Relaxed crystal structures

K2Ga2Te3 (C2/m), relaxed in r2SCAN+rVV10:
{"group": "C2/m", "cell": {"a": 7.655, "b": 13.258, "c": 9.66, "beta": 105.35}, "sites": [["K", "2a", 0, 0, 0], ["K", "2d", 0, 0.5, 0.5], ["K", "4g", 0, 0.3432, 0], ["Ga", "8j", 0.0428, 0.168, 0.6304], ["Te", "4i", 0.2255, 0, 0.7376], ["Te", "8j", 0.2408, 0.1772, 0.2561]]}

KAu3Te2 (P-3m1), relaxed in r2SCAN+rVV10:
{"group": "P-3m1", "cell": {"a": 5.965, "c": 6.067}, "sites": [["K", "1b", 0, 0, 0.5], ["Au", "3e", 0.5, 0, 0], ["Te", "2d", "1/3", "2/3", 0.3294]]}

KBaGaTe5 (I4/mcm), relaxed in r2SCAN+rVV10:
{"group": "I4/mcm", "cell": {"a": 8.34, "c": 15.592}, "sites": [["Ba", "4a", 0, 0, 0.25], ["K", "4c", 0, 0, 0], ["Ga", "4b", 0, 0.5, 0.25], ["Te", "4d", 0, 0.5, 0], ["Te", "16l", 0.1756, 0.6756, 0.1417]]}

KRaGaTe5 (I4/mcm), relaxed in r2SCAN+rVV10:
{"group": "I4/mcm", "cell": {"a": 8.473, "c": 15.668}, "sites": [["Ra", "4a", 0, 0, 0.25], ["K", "4c", 0, 0, 0], ["Ga", "4b", 0, 0.5, 0.25], ["Te", "4d", 0, 0.5, 0], ["Te", "16l", 0.1724, 0.6724, 0.1409]]}

KTaTe3 (P63/mmc), relaxed in r2SCAN+rVV10:
{"group": "P6_3/mmc", "cell": {"a": 7.826, "c": 6.268}, "sites": [["K", "2d", "1/3", "2/3", 0.75], ["Ta", "2a", 0, 0, 0], ["Te", "6h", 0.1701, 0.3402, 0.25]]}

KBaGaTe5 (I4), relaxed in r2SCAN+rVV10:
{"group": "I4", "cell": {"a": 8.291, "c": 15.476}, "sites": [["K", "2a", 0, 0, 0], ["Ba", "2a", 0, 0, 0.2504], ["Ba", "2a", 0, 0, 0.5139], ["K", "2a", 0, 0, 0.766], ["Ga", "4b", 0, 0.5, 0.2584], ["Te", "4b", 0, 0.5, 0.0077], ["Te", "8c", 0.1813, 0.6732, 0.1493], ["Te", "8c", 0.1817, 0.6745, 0.8664]]}

KBaGaTe5 (I4/mcm), relaxed in r2SCAN+rVV10:
{"group": "I4/mcm", "cell": {"a": 8.216, "c": 15.369}, "sites": [["K", "4a", 0, 0, 0.25], ["Ba", "4c", 0, 0, 0], ["Ga", "4b", 0, 0.5, 0.25], ["Te", "4d", 0, 0.5, 0], ["Te", "16l", 0.1803, 0.6803, 0.1411]]}
